Relaxed surfaces of PdTe3 (R-3m)

Miller indices refer to the conventional cell with roughly a = 4.1 Å, c = 43.6 Å. A slab's termination, or an adsorbate's site, needn't be the most stable one. Unless it was free, the lattice is the bulk crystal's, which may come from another functional.

A (0001) slab (2 Pd and 6 Te atoms), relaxed in RPBE:
8
Lattice="4.1061 0 0 -2.053 3.556 0 0 0 26.3276" pbc="T T F"
Te 0 0 7.009
Pd 2.053 1.185 8.349
Te 0 2.371 9.794
Te 0 0 12.122
Te 2.053 1.185 14.206
Te 0 2.371 16.534
Pd 0 0 17.978
Te 2.053 1.185 19.319

A (0001) slab with O added as an adsorbate (1 O, 6 Pd and 18 Te atoms), relaxed in RPBE with the first 15 atoms held:
25
Lattice="0 7.112 0 -6.1591 3.556 0 0 0 26.3276" pbc="T T F"
Te 0 0 5.759
Te -2.053 3.556 5.759
Te -4.106 7.112 5.759
Pd -2.053 1.185 7.099
Pd -4.106 4.741 7.099
Pd 0 4.741 7.099
Te -4.106 2.371 8.544
Te 0 2.371 8.544
Te -2.053 5.927 8.544
Te 0 0 10.872
Te -2.053 3.556 10.872
Te -4.106 7.112 10.872
Te -2.053 1.185 12.956
Te -4.106 4.741 12.956
Te 0 4.741 12.956
Te -4.265 2.462 14.905
Te -0.036 2.522 15.68
Te -2.202 5.882 15.68
Pd -0.009 0.005 16.813
Pd -2.199 3.487 16.966
Pd -4.119 7.273 16.966
Te -2.026 1.17 18.247
Te -4.194 4.344 18.451
Te -5.859 8.572 18.451
O -4.668 2.695 19.593

A (0001) slab with O added as an adsorbate (1 O, 6 Pd and 18 Te atoms), relaxed in RPBE with the first 15 atoms held:
25
Lattice="0 7.112 0 -6.1591 3.556 0 0 0 26.3276" pbc="T T F"
Te 0 0 5.759
Te -2.053 3.556 5.759
Te -4.106 7.112 5.759
Pd -2.053 1.185 7.099
Pd -4.106 4.741 7.099
Pd 0 4.741 7.099
Te -4.106 2.371 8.544
Te 0 2.371 8.544
Te -2.053 5.927 8.544
Te 0 0 10.872
Te -2.053 3.556 10.872
Te -4.106 7.112 10.872
Te -2.053 1.185 12.956
Te -4.106 4.741 12.956
Te 0 4.741 12.956
Te -4.106 2.407 15.236
Te -6.128 5.909 15.236
Te -2.084 5.909 15.236
Pd -2.02 3.537 16.759
Pd -4.106 7.15 16.759
Pd -0.033 7.093 16.759
Te -4.106 4.741 17.991
Te -2.053 1.185 18.109
Te 0 4.741 18.109
O -4.106 4.741 19.831

A (0001) slab (6 Pd and 18 Te atoms), relaxed in RPBE with the first 15 atoms held:
24
Lattice="0 7.112 0 -6.1591 3.556 0 0 0 26.3276" pbc="T T F"
Te 0 0 5.759
Te -2.053 3.556 5.759
Te -4.106 7.112 5.759
Pd -2.053 1.185 7.099
Pd -4.106 4.741 7.099
Pd 0 4.741 7.099
Te -4.106 2.371 8.544
Te 0 2.371 8.544
Te -2.053 5.927 8.544
Te 0 0 10.872
Te -2.053 3.556 10.872
Te -4.106 7.112 10.872
Te -2.053 1.185 12.956
Te -4.106 4.741 12.956
Te 0 4.741 12.956
Te -4.26 2.46 14.893
Te -0.055 2.536 15.618
Te -2.224 5.892 15.618
Pd -0.045 0.026 16.708
Pd -2.181 3.515 16.929
Pd -4.134 7.243 16.929
Te -2.051 1.184 18.187
Te -4.25 4.151 18.458
Te -5.72 8.717 18.458

A (0001) slab with OH added as an adsorbate (1 H, 1 O, 6 Pd and 18 Te atoms), relaxed in RPBE with the first 15 atoms held:
26
Lattice="0 7.112 0 -6.1591 3.556 0 0 0 26.3276" pbc="T T F"
Te 0 0 5.759
Te -2.053 3.556 5.759
Te -4.106 7.112 5.759
Pd -2.053 1.185 7.099
Pd -4.106 4.741 7.099
Pd 0 4.741 7.099
Te -4.106 2.371 8.544
Te 0 2.371 8.544
Te -2.053 5.927 8.544
Te 0 0 10.872
Te -2.053 3.556 10.872
Te -4.106 7.112 10.872
Te -2.053 1.185 12.956
Te -4.106 4.741 12.956
Te 0 4.741 12.956
Te -6.019 5.873 15.049
Te -4.061 2.416 15.427
Te -2.022 5.919 15.461
Pd -1.964 3.524 16.75
Pd -6.147 3.608 16.82
Pd -4.128 7.118 16.784
Te -2.062 1.223 18.112
Te -0.008 4.746 18.111
Te -4.245 4.857 18.249
O -5.375 5.34 19.915
H -4.765 5.76 20.55

A (0001) slab with OH added as an adsorbate (1 H, 1 O, 6 Pd and 18 Te atoms), relaxed in RPBE with the first 15 atoms held:
26
Lattice="0 7.112 0 -6.1591 3.556 0 0 0 26.3276" pbc="T T F"
Te 0 0 5.759
Te -2.053 3.556 5.759
Te -4.106 7.112 5.759
Pd -2.053 1.185 7.099
Pd -4.106 4.741 7.099
Pd 0 4.741 7.099
Te -4.106 2.371 8.544
Te 0 2.371 8.544
Te -2.053 5.927 8.544
Te 0 0 10.872
Te -2.053 3.556 10.872
Te -4.106 7.112 10.872
Te -2.053 1.185 12.956
Te -4.106 4.741 12.956
Te 0 4.741 12.956
Te -6.15 5.867 15.244
Te -2.062 5.867 15.244
Te -4.106 9.434 15.264
Pd -2.009 3.496 16.771
Pd -4.106 7.115 16.779
Pd -0.044 7.052 16.771
Te -4.106 4.711 17.929
Te -0.006 4.709 18.131
Te -2.047 8.265 18.131
O -4.106 4.719 19.963
H -4.106 5.651 20.25

A (0001) slab (6 Pd and 18 Te atoms), relaxed in RPBE with the first 15 atoms held:
24
Lattice="0 7.112 0 -6.1591 3.556 0 0 0 26.3276" pbc="T T F"
Te 0 0 5.759
Te -2.053 3.556 5.759
Te -4.106 7.112 5.759
Pd -2.053 1.185 7.099
Pd -4.106 4.741 7.099
Pd 0 4.741 7.099
Te -4.106 2.371 8.544
Te 0 2.371 8.544
Te -2.053 5.927 8.544
Te 0 0 10.872
Te -2.053 3.556 10.872
Te -4.106 7.112 10.872
Te -2.053 1.185 12.956
Te -4.106 4.741 12.956
Te 0 4.741 12.956
Te -4.106 2.37 15.288
Te 0 2.37 15.286
Te -2.053 5.926 15.286
Pd 0 0 16.741
Pd -2.053 3.556 16.741
Pd -4.106 7.112 16.742
Te -2.052 1.185 18.086
Te -4.106 4.741 18.086
Te -0.001 4.741 18.086
